Relaxed crystal structures

SrMn4O8 (C2/m), relaxed in r2SCAN:
{"group": "C2/m", "cell": {"a": 10.551, "b": 5.633, "c": 7.612, "beta": 127.91}, "sites": [["Sr", "2a", 0, 0, 0], ["Mn", "4h", 0, 0.2519, 0.5], ["Mn", "4i", 0.2592, 0, 0.5171], ["O", "4i", 0.0258, 0, 0.3543], ["O", "4i", 0.4815, 0, 0.6547], ["O", "8j", 0.2321, 0.2423, 0.3198]]}

SrMn4O8 (P21/c), relaxed in r2SCAN:
{"group": "P2_1/c", "cell": {"a": 5.603, "b": 11.849, "c": 9.068, "beta": 89.83}, "sites": [["Sr", "4e", 0.1327, 0.6747, 0.7508], ["Mn", "4e", 0.1282, 0.0904, 0.4208], ["Mn", "4e", 0.6213, 0.0883, 0.4177], ["Mn", "4e", 0.1286, 0.5859, 0.4157], ["Mn", "4e", 0.624, 0.6185, 0.4287], ["O", "4e", 0.1229, 0.1332, 0.2163], ["O", "4e", 0.626, 0.1352, 0.2165], ["O", "4e", 0.1211, 0.4794, 0.1136], ["O", "4e", 0.6274, 0.4797, 0.1119], ["O", "4e", 0.1274, 0.8153, 0.5339], ["O", "4e", 0.6228, 0.8152, 0.5311], ["O", "4e", 0.1191, 0.4098, 0.4404], ["O", "4e", 0.6283, 0.4137, 0.4436]]}

InV2O6 (P-1), relaxed in r2SCAN:
{"group": "P-1", "cell": {"a": 5.047, "b": 7.113, "c": 6.756, "alpha": 89.99, "beta": 113.29, "gamma": 110.67}, "sites": [["In", "1a", 0, 0, 0], ["In", "1c", 0, 0.5, 0], ["V", "2i", 0.3539, 0.0883, 0.624], ["V", "2i", 0.368, 0.5915, 0.6366], ["O", "2i", 0.0447, 0.0077, 0.696], ["O", "2i", 0.0549, 0.5173, 0.7006], ["O", "2i", 0.5887, 0.1547, 0.4258], ["O", "2i", 0.5964, 0.6417, 0.4225], ["O", "2i", 0.7025, 0.1756, 0.8821], ["O", "2i", 0.6846, 0.6713, 0.8905]]}
